Relaxed structures from a DFT study of one Ar atom in hydrogenated amorphous silicon carbonitride (SiCN:H) with 21% H (modelled as Si46N32C26H28)

They can include metastable forms, forms that only their symmetry keeps from distorting, and reference structures, such as a clean host or a free molecule. Many lattices were held, and may come from another functional. Learned potentials proposed many of the starting structures, and made any amorphous part.

A cell of the film with one added Ar (1 Ar, 26 C, 28 H, 32 N and 46 Si atoms), relaxed in r2SCAN+rVV10:
133
Lattice="11.2786 -0.0256 -0.1867 -0.0251 11.1966 0.0234 -0.1869 0.023 10.8884" pbc="T T T"
N 6.611 1.046 0.154
Si 1.892 2.622 0.208
H 0.171 6.111 0.189
Si 4.721 0.856 0.323
Si 3.629 5.823 0.279
Si 7.086 5.463 0.472
C 0.818 1.11 0.61
Si 0.474 4.701 0.563
H 2.406 8.071 0.569
C 3.44 7.733 0.751
H 1.512 0.297 0.892
Si 9.104 2.974 0.892
N 7.678 3.917 0.989
C 2.328 4.417 0.991
Si 6.969 8.331 1.02
N 7.7 9.932 0.997
H 5.181 4.239 1.149
C 5.263 5.34 1.131
N 10.458 4.014 1.364
N 7.826 6.842 1.388
H 10.531 10.346 1.388
Si 10.726 0.612 1.597
H 4.6 1.058 1.773
H 7.157 3.662 1.827
Si 7.527 0.207 1.851
C 8.969 1.381 1.935
H 2.599 1.281 2.337
N 5.784 8.498 2.252
Si 4.071 8.236 2.432
Si 2.663 3.924 2.761
Si 10.514 4.498 3.021
Si 5.195 5.524 2.998
C 2.751 2.069 3.068
Si 8.151 6.414 3.073
N 9.882 6.089 3.348
H 9.457 9 3.258
N 3.404 9.592 3.394
C -0.024 1.035 3.483
N 6.96 5.139 3.456
N 4.166 6.905 3.495
H 3.679 1.872 3.601
Si 9.588 1.78 3.68
C 1.021 4.153 3.706
N 4.102 4.36 3.667
C 6.76 10.785 3.654
N 9.33 3.499 3.849
Si 6.578 8.843 3.763
Si 1.199 2.264 4.039
C 10.059 8.998 4.178
Si 4.773 10.423 4.302
H 7.077 2.747 4.465
Si 10.614 7.202 4.51
C 7.643 7.516 4.465
Si 10.781 10.733 4.496
Si 7.791 4.026 4.562
Si 2.561 9.611 5.024
H 5.469 2.892 5.086
N 0.924 6.842 5.102
Si 4.324 7.41 5.14
C 5.405 8.906 5.123
C 9.43 0.702 5.186
Si 1.202 5.135 5.243
Si 7.72 0.011 5.335
H 5.923 1.189 5.313
H 10.568 3.704 5.381
Si 4.219 4.631 5.403
C 3.655 11.145 5.541
Si 8.837 8.41 5.558
N 1.375 2.11 5.746
N 5.196 6.011 5.699
C 0.974 10.397 5.662
H 4.062 2.445 5.945
Si 6.853 6.391 5.95
C 4.941 3.109 6.02
Si 2.067 0.613 6.088
N 6.599 1.061 6.062
C 11.115 4.376 6.052
N 2.722 5.024 6.096
N 9.825 7.056 6.14
C 2.956 8.13 6.14
C 7.897 4.884 6.295
C 7.942 9.743 6.504
Si 6.263 9.017 6.698
Si 9.729 5.366 6.768
Si 1.391 7.414 6.753
Si 9.814 0.996 7.009
H 3.536 8.557 6.971
Si 0.743 3.025 7.06
Si 5.936 2.142 7.235
N 6.719 7.464 7.32
Si 4.015 10.974 7.332
H 8.483 1.215 7.529
Si 0.649 10.224 7.54
N 5.111 9.736 7.7
N 10.792 2.179 7.757
N 0.683 8.56 7.833
N 10.295 10.697 7.789
C 2.194 0.149 7.914
Si 2.582 5.025 7.868
N 1.202 6.067 7.85
C 4.667 1.255 8.172
C 2.195 3.27 8.189
Si 7.784 4.377 8.209
Si 8.708 10.014 8.19
H -0.15 8.212 8.31
N 7.111 2.741 8.38
N 9.505 4.589 8.39
Si 2.972 1.663 8.738
H 5.38 9.739 8.671
H 0.916 6.412 8.764
H 5.162 0.771 9.014
H 4.578 6.128 8.986
H 3.103 6.979 9.035
Si 7.235 7.48 8.972
N 8.739 8.438 8.96
Si 10.237 3.163 9.078
H 1.641 3.55 9.095
H 6.033 5.694 9.204
C 3.52 5.984 9.22
H 3.409 8.805 9.205
N 7.666 11.065 9.217
C 7.102 5.672 9.46
Si 7.59 1.575 9.65
Ar 4.934 3.659 9.755
H 9.187 8.469 9.881
N 9.067 2.397 10.145
N 0.353 3.552 10.208
C 6.134 8.413 10.171
Si 4.283 8.793 10.391
H 0.342 0.883 10.459
N 3.116 1.72 10.498
Si 6.558 10.382 10.457
N 4.739 10.456 10.729

A cell of the film (26 C, 28 H, 32 N and 46 Si atoms), relaxed in r2SCAN+rVV10:
132
Lattice="11.2786 -0.0256 -0.1867 -0.0251 11.1966 0.0234 -0.1869 0.023 10.8884" pbc="T T T"
N 6.585 1.079 0.236
Si 4.717 0.811 0.323
Si 3.675 5.941 0.297
C 0.528 0.45 0.433
Si 1.684 1.906 0.497
Si 0.571 4.619 0.539
Si 7.111 5.459 0.514
H 2.482 8.114 0.531
C 3.536 7.841 0.699
H 1.068 10.719 0.654
Si 9.145 2.975 0.938
N 7.717 3.919 1.027
H 5.13 4.231 1.01
N 7.679 9.963 1.036
C 2.26 5.073 1.132
C 5.286 5.325 1.132
Si 6.993 8.338 1.062
N 10.496 4.038 1.401
N 7.831 6.843 1.451
Si 10.579 0.396 1.669
H 4.572 0.843 1.792
H 7.121 3.574 1.776
H 10.223 10.152 1.817
Si 7.47 0.247 1.879
C 8.937 1.38 1.978
C 2.313 1.969 2.345
H 3.302 2.437 2.313
N 5.818 8.518 2.298
Si 4.108 8.273 2.417
H 2.52 0.886 2.459
Si 2.509 4.67 2.798
Si 10.508 4.56 3.037
Si 5.217 5.49 3.009
Si 8.146 6.427 3.138
N 9.877 6.128 3.419
H 9.447 8.992 3.367
N 3.426 9.617 3.396
C -0.048 1.031 3.47
N 6.962 5.129 3.521
N 4.164 6.91 3.472
Si 9.586 1.799 3.704
N 3.994 4.385 3.677
C 6.741 10.821 3.702
Si 1.195 2.337 3.834
C 1.011 4.261 3.756
Si 6.596 8.866 3.815
N 9.365 3.526 3.888
C 10.051 9.009 4.284
Si 4.793 10.456 4.312
H 7.152 2.732 4.521
C 7.639 7.524 4.531
Si 10.769 10.758 4.536
Si 7.827 4.032 4.627
Si 10.608 7.221 4.611
Si 2.573 9.661 5.027
H 5.609 3.031 5.124
Si 4.329 7.437 5.129
C 9.42 0.737 5.224
N 0.924 6.875 5.202
C 5.401 8.931 5.15
Si 1.192 5.177 5.348
Si 7.701 0.054 5.391
H 5.923 1.247 5.399
H 10.564 3.785 5.409
Si 4.186 4.655 5.438
C 3.686 0.019 5.49
N 1.45 2.2 5.601
Si 8.824 8.417 5.643
N 5.185 6.03 5.693
C 0.986 10.45 5.665
H 4.183 2.425 5.828
Si 2.067 0.688 6.037
C 4.982 3.164 6.013
Si 6.841 6.396 6.007
N 6.603 1.12 6.148
C 11.124 4.404 6.123
C 2.981 8.188 6.14
N 2.717 5.04 6.174
N 9.811 7.055 6.233
C 7.906 4.887 6.387
C 7.915 9.769 6.553
Si 6.235 9.046 6.742
Si 1.456 7.475 6.827
Si 9.737 5.355 6.865
Si 9.805 1.032 7.039
Si 0.783 3.021 7.025
H 3.584 8.616 6.954
Si 5.913 2.226 7.306
Si 3.993 11.079 7.324
N 6.678 7.483 7.369
Si 0.65 10.29 7.542
H 8.498 1.345 7.59
N 5.103 9.85 7.707
N 10.871 2.147 7.764
N 0.688 8.631 7.845
N 10.274 10.724 7.804
C 2.176 0.241 7.889
Si 2.633 5.018 7.965
N 1.388 6.195 8
C 4.63 1.355 8.218
C 2.132 3.3 8.243
Si 8.702 10.035 8.225
Si 7.831 4.363 8.326
H -0.131 8.267 8.332
N 7.012 2.806 8.534
N 9.574 4.481 8.471
H 5.397 10.019 8.655
Si 2.936 1.73 8.802
H 4.415 6.405 8.903
H 1.113 6.554 8.91
H 5.149 0.842 9.027
Si 7.253 7.481 9.007
N 8.756 8.449 8.972
H 3.538 8.581 9.094
Si 10.342 3.031 9.184
H 1.569 3.466 9.182
H 6.075 5.649 9.248
C 3.843 5.549 9.295
N 7.658 11.093 9.256
H 4.544 4.706 9.404
C 7.145 5.677 9.514
Si 7.554 1.598 9.733
H 9.24 8.448 9.874
N 9.079 2.35 10.197
C 6.19 8.411 10.205
H -0.137 0.359 10.34
Si 4.349 8.786 10.311
N 0.462 3.167 10.503
Si 6.579 10.354 10.467
N 3.066 1.65 10.566
H -0.163 5.742 10.586
N 4.771 10.463 10.601

A cell of the film (26 C, 28 H, 32 N and 46 Si atoms), relaxed in r2SCAN+rVV10:
132
Lattice="11.2786 -0.0256 -0.1867 -0.0251 11.1966 0.0234 -0.1869 0.023 10.8884" pbc="T T T"
N 6.583 1.047 0.196
Si 1.899 2.66 0.218
H 0.139 6.125 0.221
Si 4.715 0.862 0.315
Si 3.646 5.735 0.267
Si 7.069 5.44 0.478
H 2.411 8 0.526
C 0.847 1.126 0.612
Si 0.451 4.715 0.583
C 3.452 7.679 0.703
H 1.54 0.312 0.894
Si 9.1 2.97 0.911
N 7.674 3.905 1.002
H 5.183 4.145 1.047
C 2.302 4.427 1.015
Si 6.958 8.326 1.027
N 7.679 9.935 1.003
C 5.258 5.251 1.117
N 10.446 4.017 1.39
N 7.795 6.828 1.405
H 10.548 10.359 1.374
Si 10.737 0.623 1.601
H 4.544 0.968 1.771
H 7.132 3.631 1.819
Si 7.51 0.213 1.856
C 8.965 1.378 1.946
N 5.769 8.515 2.248
H 2.571 1.286 2.354
Si 4.063 8.216 2.407
Si 2.638 3.929 2.783
Si 10.502 4.505 3.048
Si 5.191 5.474 2.989
C 2.728 2.075 3.081
Si 8.136 6.411 3.091
H 9.453 8.991 3.28
N 9.87 6.095 3.379
N 3.388 9.577 3.383
C -0.037 1.037 3.496
N 6.951 5.128 3.472
N 4.174 6.884 3.469
H 3.659 1.881 3.608
Si 9.576 1.78 3.695
C 1.004 4.165 3.74
N 4.083 4.347 3.683
C 6.741 10.8 3.665
Si 6.563 8.854 3.764
N 9.329 3.5 3.884
Si 1.178 2.27 4.058
C 10.046 8.999 4.207
Si 4.752 10.428 4.296
H 7.076 2.736 4.465
C 7.621 7.521 4.473
Si 10.762 10.738 4.517
Si 7.78 4.02 4.581
Si 10.6 7.204 4.556
Si 2.543 9.622 5.02
H 5.513 2.942 5.116
Si 4.315 7.412 5.114
C 5.388 8.913 5.12
C 9.41 0.709 5.205
N 0.909 6.847 5.163
Si 1.191 5.143 5.282
Si 7.694 0.029 5.354
H 5.909 1.216 5.357
H 10.548 3.76 5.428
Si 4.203 4.636 5.412
C 3.632 11.159 5.534
Si 8.81 8.417 5.575
N 5.175 6.02 5.697
C 0.96 10.408 5.678
N 1.338 2.117 5.763
H 4.09 2.437 5.907
C 4.941 3.129 6.031
Si 6.828 6.394 5.96
Si 2.044 0.625 6.103
N 6.595 1.095 6.101
C 11.109 4.415 6.112
N 2.713 5.011 6.117
C 2.962 8.15 6.124
N 9.786 7.059 6.171
C 7.864 4.88 6.319
C 7.913 9.753 6.517
Si 6.236 9.024 6.703
Si 9.684 5.374 6.8
Si 1.433 7.435 6.795
H 3.563 8.573 6.941
Si 9.779 1.013 7.029
Si 0.708 3.027 7.08
Si 5.905 2.177 7.273
N 6.687 7.469 7.33
Si 3.989 10.999 7.333
H 8.449 1.268 7.553
Si 0.623 10.24 7.556
N 5.093 9.767 7.699
N 10.758 2.19 7.775
N 0.656 8.576 7.831
N 10.262 10.713 7.807
C 2.179 0.169 7.936
Si 2.629 4.978 7.892
N 1.39 6.154 7.968
C 4.645 1.28 8.181
C 2.147 3.257 8.191
Si 8.677 10.024 8.206
Si 7.735 4.392 8.253
H -0.159 8.205 8.319
N 9.461 4.588 8.418
N 6.992 2.796 8.486
H 5.376 9.83 8.663
Si 2.972 1.707 8.752
H 4.353 6.373 8.93
H 1.14 6.519 8.883
H 5.144 0.785 9.012
Si 7.211 7.48 8.981
N 8.715 8.443 8.967
Si 10.21 3.169 9.101
H 1.605 3.555 9.099
H 3.454 8.609 9.13
H 5.99 5.686 9.24
N 7.629 11.081 9.231
H 4.545 4.644 9.325
C 3.816 5.468 9.257
C 7.062 5.676 9.48
Si 7.541 1.592 9.691
H 9.17 8.467 9.884
N 9.043 2.392 10.161
N 0.33 3.567 10.227
C 6.13 8.414 10.18
Si 4.28 8.754 10.346
H 0.361 0.898 10.464
N 3.187 1.858 10.498
Si 6.532 10.368 10.46
N 4.697 10.454 10.665

A cell of the film with one added Ar (1 Ar, 26 C, 28 H, 32 N and 46 Si atoms), relaxed in r2SCAN+rVV10:
133
Lattice="10.6766 -0.1583 -0.1676 -0.1569 11.6929 0.0446 -0.16 0.0459 11.3852" pbc="T T T"
H 2.202 1.452 0.247
Si 6.573 5.178 0.197
H 1.852 7.649 0.211
Si 3.737 9.566 0.197
C 6.694 11.181 0.196
C 3.67 11.36 0.327
H 1.207 4.72 0.433
H 7.449 0.372 0.453
Si 4.71 2.999 0.516
N 5.632 6.675 0.466
H 1.411 11.114 0.797
H 10.512 7 1.265
C 9.468 7.338 1.272
H 7.003 3.113 1.369
C 6.177 3.839 1.377
Si 9.348 9.152 1.444
N 4.893 9.09 1.548
H 9.837 0.63 1.693
N 3.879 2.133 1.772
Si 6.153 10.331 1.819
Si 3.957 0.408 2.029
H 8.92 6.698 1.96
Si 4.989 7.394 1.96
H 2.607 8.042 1.979
Si 1.028 11.18 2.204
H 2.615 6.332 2.312
H 0.488 1.861 2.401
H 5.955 4.091 2.417
C 7.75 9.535 2.392
C 0.038 0.868 2.514
C 3.141 7.268 2.539
N 0.086 9.745 2.458
H 6.262 0.865 2.626
H 3.923 2.655 2.653
H 6.923 6.074 2.696
C 5.64 0.02 2.981
H 3.843 4.823 3
H 8.065 10.347 3.083
N 2.519 11.507 3.141
C 6.276 6.745 3.273
Ar 9.085 4.378 3.539
Si 7.386 8.269 3.714
H 1.416 4.343 3.804
Si 10.397 8.974 3.849
N 3.925 4.845 4.014
Si 10.258 0.409 4.093
H 8.542 1.928 4.091
H 0.955 8.388 4.224
N 9.058 7.882 4.257
N 8.677 0.968 4.404
Si 2.928 7.687 4.377
H 1.411 1.997 4.673
Si 5.225 5.853 4.669
N 9.994 10.405 4.675
H 6.232 1.996 4.793
Si 2.337 4.942 4.807
Si 2.959 11.191 4.818
N 6.46 9.135 4.903
Si 5.86 0.567 4.975
C 3.282 9.395 5.093
N 0.652 1.615 5.236
N 1.799 6.589 5.196
N 4.379 7.207 5.168
H 7.531 6.554 5.602
Si 4.916 8.73 5.595
N 4.256 0.506 5.71
Si 8.775 7.288 5.868
N 1.747 11.151 6.008
Si 8.63 0.853 6.13
H 9.451 3.002 6.141
H 2.098 2.991 6.198
Si 9.981 9.862 6.348
C 7.07 -0.08 6.445
C 2.486 3.993 6.362
C 5.556 5.242 6.42
Si 7.002 9.714 6.468
H 6.511 4.718 6.582
N 9.952 6.282 6.642
Si 0.867 7.085 6.584
N 0.644 8.817 6.597
Si 2.163 9.622 6.579
Si 1.04 0.709 6.667
N 8.798 2.481 6.729
C 8.55 8.847 6.938
C 10.059 -0.114 6.956
Si 4.284 3.987 7.052
H 7.697 6.014 7.308
C 5.548 8.844 7.346
Si 4.124 1.008 7.498
N 4.962 2.502 7.672
Si 5.575 6.871 7.719
Si 2.053 4.74 8.061
C 2.19 1.015 8.179
C 7.339 6.525 8.198
Si 6.954 0.33 8.302
C 1.451 6.482 8.255
C 2.784 9.541 8.326
Si 8.923 2.728 8.438
Si 10.237 6.001 8.407
N 3.645 4.575 8.482
Si 8.242 8.057 8.617
Si 4.598 9.812 8.618
Si 9.845 -0.076 8.752
N 9.128 4.455 8.77
C 5.017 11.616 8.78
N 7.366 1.973 8.88
N 10.132 1.607 9.108
Si 1.939 11.032 9.103
N 8.079 11.074 9.139
Si 2.611 7.769 9.204
Si 5.848 2.71 9.267
N 1.26 3.856 9.294
C 4.422 6.929 9.258
Si 1.146 2.142 9.407
Si 7.652 5.166 9.369
C 9.804 7.492 9.526
N 0.317 10.688 9.508
Si 4.386 5.161 9.827
C 6.059 4.417 9.855
C 7.294 8.405 10.241
N 4.699 9.339 10.304
Si 0.061 9.202 10.424
Si 5.545 7.853 10.464
Si 5.114 0.231 10.648
N 5.089 1.972 10.646
Si 7.759 10.172 10.594
C 1.912 8.532 10.916
N 1.636 2.208 11.043
Si 1.897 3.898 10.964
N 7.961 5.654 10.999
Si 8.618 7.213 10.979
N 3.566 4.348 11.185
N 9.392 9.814 11.24

A cell of the film with one added Ar (1 Ar, 26 C, 28 H, 32 N and 46 Si atoms), relaxed in r2SCAN+rVV10:
133
Lattice="10.6766 -0.1583 -0.1676 -0.1569 11.6929 0.0446 -0.16 0.0459 11.3852" pbc="T T T"
H 2.205 1.457 0.241
Si 6.556 5.184 0.19
H 1.853 7.651 0.211
Si 3.739 9.568 0.194
C 6.699 11.184 0.196
C 3.673 11.362 0.321
H 1.216 4.737 0.415
H 7.453 0.375 0.454
Si 4.699 3.002 0.512
N 5.619 6.681 0.46
Ar 9.406 2.999 0.642
H 1.428 11.075 0.802
H 10.511 6.994 1.248
C 9.465 7.325 1.266
C 6.131 3.87 1.391
Si 9.352 9.139 1.445
H 6.942 3.138 1.471
N 4.895 9.094 1.547
H 9.862 0.568 1.709
N 3.871 2.13 1.768
Si 6.159 10.331 1.817
Si 3.964 0.406 2.025
H 8.925 6.676 1.954
Si 4.985 7.397 1.958
H 2.606 8.054 1.984
Si 1.049 11.141 2.21
H 2.608 6.342 2.308
H 0.51 1.812 2.398
H 5.847 4.171 2.401
C 7.754 9.53 2.392
C 0.064 0.821 2.523
C 3.138 7.275 2.541
N 0.097 9.713 2.46
H 6.275 0.867 2.622
H 3.914 2.655 2.647
H 6.925 6.07 2.695
C 5.649 0.025 2.976
H 3.824 4.831 2.994
H 8.07 10.34 3.083
N 2.538 11.487 3.139
C 6.273 6.74 3.269
Si 7.385 8.263 3.712
H 1.384 4.355 3.81
Si 10.396 8.959 3.853
N 3.908 4.848 4.008
Si 10.271 0.393 4.096
H 8.586 1.946 4.085
H 0.955 8.383 4.244
N 9.056 7.869 4.254
N 8.694 0.978 4.394
Si 2.927 7.686 4.38
H 1.426 1.98 4.669
Si 5.218 5.848 4.663
N 9.99 10.393 4.675
H 6.233 2 4.792
Si 2.323 4.943 4.806
Si 2.966 11.183 4.82
N 6.46 9.133 4.899
Si 5.863 0.57 4.97
C 3.283 9.39 5.098
N 0.663 1.608 5.233
N 1.799 6.591 5.202
N 4.38 7.205 5.166
H 7.527 6.55 5.6
Si 4.917 8.727 5.593
N 4.261 0.503 5.708
Si 8.772 7.281 5.866
N 1.75 11.148 6.005
Si 8.636 0.857 6.121
H 9.455 3.009 6.133
H 2.086 2.991 6.195
Si 9.98 9.858 6.349
C 7.077 -0.078 6.436
C 2.48 3.99 6.357
C 5.552 5.237 6.413
Si 7.003 9.714 6.462
H 6.507 4.714 6.576
N 9.951 6.279 6.642
Si 0.865 7.086 6.588
N 0.643 8.817 6.605
Si 2.163 9.62 6.582
Si 1.045 0.705 6.666
N 8.802 2.486 6.72
C 8.548 8.844 6.933
C 10.061 -0.115 6.95
Si 4.279 3.984 7.046
H 7.692 6.016 7.3
C 5.548 8.847 7.343
Si 4.127 1.006 7.496
N 4.959 2.501 7.67
Si 5.571 6.872 7.711
Si 2.049 4.742 8.053
C 2.193 1.013 8.177
C 7.334 6.528 8.189
Si 6.958 0.332 8.296
C 1.448 6.482 8.257
C 2.785 9.543 8.327
Si 8.923 2.731 8.429
Si 10.233 6.001 8.408
N 3.641 4.578 8.473
Si 8.238 8.058 8.612
Si 4.6 9.814 8.615
Si 9.848 -0.074 8.746
N 9.123 4.458 8.771
C 5.023 11.618 8.777
N 7.367 1.976 8.871
N 10.134 1.609 9.095
Si 1.941 11.033 9.106
N 8.083 11.078 9.137
Si 2.61 7.77 9.203
Si 5.848 2.71 9.263
N 1.255 3.856 9.284
C 4.421 6.931 9.251
Si 1.148 2.142 9.398
Si 7.642 5.171 9.361
C 9.8 7.495 9.523
N 0.317 10.691 9.509
C 6.054 4.417 9.848
Si 4.382 5.162 9.817
C 7.291 8.413 10.234
N 4.699 9.341 10.301
Si 0.061 9.202 10.422
Si 5.543 7.856 10.458
Si 5.12 0.232 10.646
N 5.095 1.974 10.648
Si 7.762 10.176 10.592
C 1.913 8.532 10.914
N 1.636 2.211 11.035
Si 1.896 3.902 10.95
N 7.934 5.675 10.984
Si 8.61 7.221 10.973
N 3.561 4.349 11.173
N 9.394 9.809 11.243

A cell of the film with one added Ar (1 Ar, 26 C, 28 H, 32 N and 46 Si atoms), relaxed in r2SCAN+rVV10:
133
Lattice="10.6766 -0.1583 -0.1676 -0.1569 11.6929 0.0446 -0.16 0.0459 11.3852" pbc="T T T"
H 2.281 1.513 0.193
Si 6.577 5.165 0.199
H 1.893 7.634 0.208
Si 3.772 9.536 0.177
C 6.726 11.178 0.19
C 3.686 11.323 0.268
H 7.482 0.37 0.441
Si 4.716 2.985 0.448
H 1.22 4.761 0.393
N 5.639 6.663 0.469
H 1.428 11.12 0.801
H 10.544 7.001 1.269
C 9.495 7.323 1.284
H 6.987 3.095 1.389
C 6.158 3.817 1.366
N 4.935 9.097 1.529
Si 9.37 9.139 1.452
N 3.801 2.065 1.574
H 9.864 0.626 1.704
Si 6.188 10.334 1.806
Si 3.965 0.372 1.977
H 8.962 6.677 1.98
Si 5.001 7.407 1.961
H 2.649 8.175 2.019
H 3.22 2.637 2.172
Si 1.047 11.173 2.209
H 2.59 6.444 2.283
H 0.502 1.861 2.415
H 5.899 4.072 2.398
C 7.776 9.539 2.396
C 0.062 0.865 2.53
C 3.148 7.351 2.541
N 0.1 9.745 2.47
H 6.277 0.876 2.627
H 6.936 6.087 2.716
C 5.657 0.019 2.951
H 3.847 4.766 3.017
H 8.094 10.358 3.076
N 2.554 11.483 3.125
C 6.288 6.771 3.28
Si 7.401 8.286 3.724
H 1.372 4.405 3.825
Si 10.403 8.987 3.863
N 3.849 5.093 3.976
Si 10.263 0.41 4.106
H 8.565 1.949 4.117
Ar 3.676 2.437 4.323
N 9.07 7.886 4.266
H 0.962 8.434 4.273
N 8.68 0.976 4.409
Si 2.963 7.697 4.392
H 1.344 2.075 4.695
Si 5.23 5.903 4.669
N 9.984 10.413 4.689
Si 2.3 5.033 4.812
Si 2.998 11.151 4.814
H 6.253 1.914 4.851
N 6.477 9.16 4.913
Si 5.93 0.474 5.014
C 3.289 9.384 5.105
N 1.79 6.655 5.21
N 4.398 7.233 5.229
N 0.632 1.627 5.263
H 7.551 6.549 5.609
Si 4.933 8.762 5.62
N 4.361 0.3 5.796
Si 8.795 7.284 5.875
N 1.764 11.168 5.98
Si 8.67 0.856 6.143
H 9.485 3.002 6.134
H 2.015 3.081 6.233
C 2.463 4.062 6.363
C 5.571 5.226 6.402
Si 9.995 9.869 6.365
Si 7.039 9.702 6.487
C 6.981 11.588 6.512
H 6.523 4.698 6.56
Si 0.88 7.127 6.611
N 0.66 8.851 6.636
Si 2.182 9.648 6.595
Si 1.068 0.71 6.674
N 8.823 2.492 6.721
N 9.979 6.289 6.654
C 10.094 -0.114 6.972
Si 4.282 3.987 7.044
C 8.577 8.835 6.951
H 7.719 6 7.314
C 5.583 8.843 7.358
Si 4.175 0.962 7.51
N 4.971 2.49 7.642
Si 5.594 6.867 7.71
Si 2.068 4.785 8.055
C 2.225 1.013 8.182
C 7.356 6.517 8.198
Si 7.001 0.317 8.311
C 1.477 6.516 8.268
C 2.817 9.562 8.336
Si 8.948 2.733 8.429
Si 10.26 6.001 8.419
N 3.655 4.566 8.479
Si 8.266 8.043 8.627
Si 4.634 9.808 8.617
Si 9.884 -0.076 8.765
N 9.146 4.457 8.774
C 5.07 11.603 8.788
N 7.395 1.97 8.863
N 10.154 1.614 9.094
Si 5.873 2.702 9.234
C 4.446 6.923 9.249
Si 2.64 7.783 9.205
Si 1.986 11.049 9.156
N 8.122 11.069 9.155
N 1.257 3.88 9.261
Si 1.165 2.16 9.38
Si 7.667 5.16 9.373
C 9.827 7.482 9.541
N 0.353 10.694 9.534
C 6.073 4.406 9.847
Si 4.405 5.159 9.812
C 7.322 8.393 10.251
N 4.736 9.316 10.293
Si 0.09 9.198 10.432
Si 5.575 7.834 10.46
Si 5.153 0.214 10.631
N 5.126 1.955 10.609
Si 7.791 10.16 10.599
Si 1.894 3.921 10.925
C 1.947 8.522 10.917
N 1.612 2.233 11.026
N 7.967 5.644 11.006
Si 8.64 7.199 10.992
N 3.57 4.345 11.161
N 9.419 9.798 11.25

A cell of the film (26 C, 28 H, 32 N and 46 Si atoms), relaxed in r2SCAN+rVV10:
132
Lattice="10.6766 -0.1583 -0.1676 -0.1569 11.6929 0.0446 -0.16 0.0459 11.3852" pbc="T T T"
H 2.199 1.45 0.248
Si 6.572 5.178 0.195
H 1.852 7.65 0.21
Si 3.737 9.565 0.196
C 6.695 11.18 0.196
C 3.672 11.359 0.327
H 1.209 4.719 0.434
H 7.45 0.37 0.453
Si 4.711 2.998 0.515
N 5.632 6.673 0.464
H 1.414 11.109 0.796
H 10.523 7.006 1.252
C 9.475 7.333 1.269
H 7.004 3.114 1.372
C 6.178 3.84 1.376
Si 9.349 9.147 1.443
N 4.894 9.087 1.547
H 9.839 0.627 1.692
N 3.881 2.132 1.772
Si 6.153 10.328 1.818
Si 3.959 0.407 2.028
H 8.941 6.684 1.961
Si 4.989 7.39 1.959
H 2.608 8.041 1.977
Si 1.029 11.177 2.202
H 2.613 6.332 2.311
H 0.49 1.858 2.396
H 5.951 4.093 2.414
C 7.75 9.53 2.39
C 0.041 0.866 2.511
C 3.14 7.267 2.538
N 0.085 9.744 2.458
H 6.264 0.862 2.625
H 3.927 2.655 2.652
H 6.929 6.067 2.7
C 5.642 0.018 2.98
H 3.833 4.825 2.998
H 8.066 10.341 3.081
N 2.52 11.506 3.14
C 6.276 6.738 3.273
Si 7.385 8.264 3.714
H 1.39 4.352 3.814
Si 10.395 8.975 3.85
N 3.915 4.844 4.013
Si 10.261 0.413 4.091
H 8.57 1.958 4.099
H 0.955 8.395 4.229
N 9.058 7.879 4.255
N 8.684 0.99 4.401
Si 2.927 7.687 4.376
H 1.421 1.991 4.67
Si 5.22 5.849 4.667
N 9.986 10.408 4.674
H 6.227 1.997 4.791
Si 2.328 4.944 4.808
Si 2.959 11.189 4.817
N 6.46 9.134 4.901
Si 5.859 0.568 4.972
C 3.282 9.394 5.092
N 0.659 1.613 5.232
N 1.798 6.593 5.198
N 4.379 7.207 5.164
H 7.529 6.555 5.602
Si 4.916 8.729 5.592
N 4.256 0.504 5.709
Si 8.775 7.286 5.867
N 1.746 11.149 6.006
Si 8.632 0.859 6.127
H 9.452 3.011 6.142
H 2.092 2.993 6.199
Si 9.979 9.864 6.348
C 7.073 -0.078 6.439
C 2.483 3.994 6.363
C 5.552 5.241 6.418
Si 7.003 9.714 6.465
H 6.507 4.718 6.581
N 9.951 6.281 6.642
Si 0.865 7.087 6.585
N 0.641 8.819 6.598
Si 2.162 9.621 6.578
Si 1.041 0.709 6.666
N 8.801 2.486 6.729
C 8.549 8.847 6.936
C 10.059 -0.111 6.954
Si 4.281 3.986 7.051
H 7.695 6.014 7.306
C 5.547 8.844 7.344
Si 4.124 1.007 7.497
N 4.961 2.502 7.67
Si 5.573 6.871 7.717
Si 2.052 4.741 8.061
C 2.19 1.015 8.178
C 7.337 6.526 8.196
Si 6.955 0.33 8.299
C 1.45 6.483 8.255
C 2.784 9.54 8.325
Si 8.924 2.73 8.438
Si 10.236 6.001 8.406
N 3.643 4.574 8.482
Si 8.24 8.057 8.615
Si 4.598 9.812 8.616
Si 9.845 -0.075 8.751
N 9.128 4.456 8.771
C 5.019 11.616 8.778
N 7.366 1.973 8.877
N 10.132 1.607 9.108
Si 1.938 11.031 9.101
N 8.08 11.074 9.138
Si 2.61 7.769 9.204
Si 5.848 2.71 9.265
N 1.259 3.857 9.295
C 4.422 6.929 9.257
Si 1.147 2.143 9.406
Si 7.651 5.166 9.367
C 9.803 7.493 9.524
N 0.316 10.688 9.507
Si 4.386 5.16 9.825
C 6.059 4.416 9.853
C 7.294 8.404 10.24
N 4.7 9.338 10.303
Si 0.06 9.201 10.422
Si 5.545 7.852 10.462
Si 5.116 0.23 10.647
N 5.09 1.971 10.645
Si 7.76 10.171 10.592
C 1.912 8.533 10.915
N 1.638 2.207 11.041
Si 1.899 3.897 10.964
N 7.959 5.654 10.996
Si 8.619 7.212 10.978
N 3.567 4.347 11.184
N 9.393 9.811 11.24
